Relaxed point defects in CoN31Al32 (P-43m)

Each is one defect in a periodic cell, named by the atoms that it adds and removes. Nearby atoms may have rearranged, and its site needn't be the most stable one. Unless it was free, the lattice is the bulk crystal's, which may come from another functional.

One N vacancy (Al64Co2N61, net moment 1 μB), relaxed in r2SCAN:
127
Lattice="-8.797 -8.797 0 0 8.797 8.797 -8.797 0 -8.797" pbc="T T T"
N -13.188 -4.39 -8.789
N -11.02 -2.223 -8.794
Al -14.26 -5.463 -7.671
Al -12.104 -3.306 -7.679
Al -9.948 -1.151 -7.67
Al -16.51 -7.713 -7.617
N -13.209 -6.607 -6.588
N -15.404 -4.412 -6.588
N -11.007 -4.404 -6.589
N -13.201 -2.21 -6.589
N -8.803 -2.207 -6.584
N -11.004 -0.005 -6.584
N -6.605 -0.01 -6.527
N -8.807 2.193 -6.527
Al -14.3 -7.697 -5.465
Al -16.494 -5.503 -5.465
Al -12.105 -5.502 -5.489
Al -14.299 -3.308 -5.489
Al -9.913 -3.306 -5.488
Al -12.103 -1.116 -5.488
Al -7.709 -1.111 -5.463
Al -9.908 1.089 -5.463
N -11.016 -6.602 -4.402
N -13.203 -4.406 -4.393
N -8.812 -4.394 -4.402
N -15.399 -2.219 -4.402
N -11.006 -2.209 -4.393
N -13.191 -0.015 -4.402
N -8.81 -0.013 -4.372
N -4.401 0 -4.384
N -6.599 2.198 -4.375
N -8.797 4.396 -4.384
Al -12.105 -7.695 -3.291
Al -14.299 -5.502 -3.283
Al -9.925 -5.489 -3.32
Al -16.492 -3.308 -3.291
Al -12.104 -3.307 -3.293
Al -7.703 -3.33 -3.319
Al -14.286 -1.128 -3.32
Al -9.906 -1.109 -3.283
Al -5.476 -1.113 -3.316
Al -12.127 1.094 -3.319
Al -7.707 1.09 -3.282
Al -9.91 3.321 -3.316
N -11.009 -4.404 -2.197
N -6.598 -4.391 -2.197
N -8.809 -2.259 -2.24
N -13.201 -2.212 -2.197
N -11.056 -0.012 -2.24
N -6.552 -0.006 -2.239
N -2.222 -0.008 -2.191
N -13.188 2.199 -2.197
N -8.803 2.245 -2.239
N -4.404 2.196 -2.19
N -6.601 4.394 -2.19
N -8.805 6.575 -2.191
Al -7.563 -1.25 -1.233
Al -10.047 1.234 -1.233
Al -9.942 -7.668 -1.101
Al -12.108 -5.498 -1.096
Al -7.74 -5.458 -1.104
Al -14.295 -3.311 -1.096
Al -9.91 -3.301 -1.09
Al -5.478 -3.326 -1.099
Al -16.465 -1.145 -1.101
Al -12.098 -1.113 -1.09
Al -3.311 -1.104 -1.093
Al -14.255 1.057 -1.104
Al -5.503 1.091 -1.087
Al -12.123 3.319 -1.099
Al -7.706 3.294 -1.087
Al -9.901 5.486 -1.093
N -8.815 -4.378 0.015
N -11.058 -2.261 0.008
N -6.551 -2.256 0.013
N -13.175 -0.018 0.015
Co -8.806 -0.009 0.023
N -4.407 -0.009 0.012
N -11.053 2.246 0.013
N -6.552 2.245 0.009
N -2.232 2.202 0.016
N -8.806 4.39 0.012
N -4.404 4.393 0.003
N -6.595 6.565 0.016
Al -9.875 -5.533 1.099
Al -12.132 -3.335 1.119
Al -7.709 -3.301 1.104
Al -14.33 -1.078 1.099
Al -5.505 -1.104 1.106
Al -12.098 1.088 1.104
Al -3.31 1.095 1.107
Al -9.901 3.292 1.106
Al -5.474 3.323 1.114
Al -7.702 5.487 1.107
Al -10.057 -1.26 1.258
Al -7.555 1.242 1.258
N -4.397 2.199 2.211
N -6.598 4.4 2.211
N -2.203 4.379 2.209
N -4.418 6.595 2.209
N -8.803 -2.262 2.257
N -11.059 -0.006 2.257
N -6.551 -0.01 2.26
N -8.807 2.246 2.26
Al -9.911 -3.337 3.336
Al -12.134 -1.114 3.336
Al -7.708 -1.112 3.3
Al -9.909 1.089 3.3
Al -5.467 1.1 3.328
Al -7.697 3.33 3.328
Al -3.304 3.296 3.309
Al -5.501 5.493 3.309
N -8.816 -0.019 4.38
N -6.586 2.211 4.384
N -2.216 2.197 4.41
N -4.407 4.39 4.411
N -6.6 6.581 4.41
N -2.209 6.589 4.415
Al -7.703 1.094 5.418
Al -9.895 -1.098 5.518
Al -5.51 3.287 5.516
Al -3.306 5.491 5.504
N -6.576 -0.03 6.507
N -8.827 2.221 6.507
N -2.21 4.397 6.602
N -4.4 6.587 6.602
Co -7.697 1.1 7.829
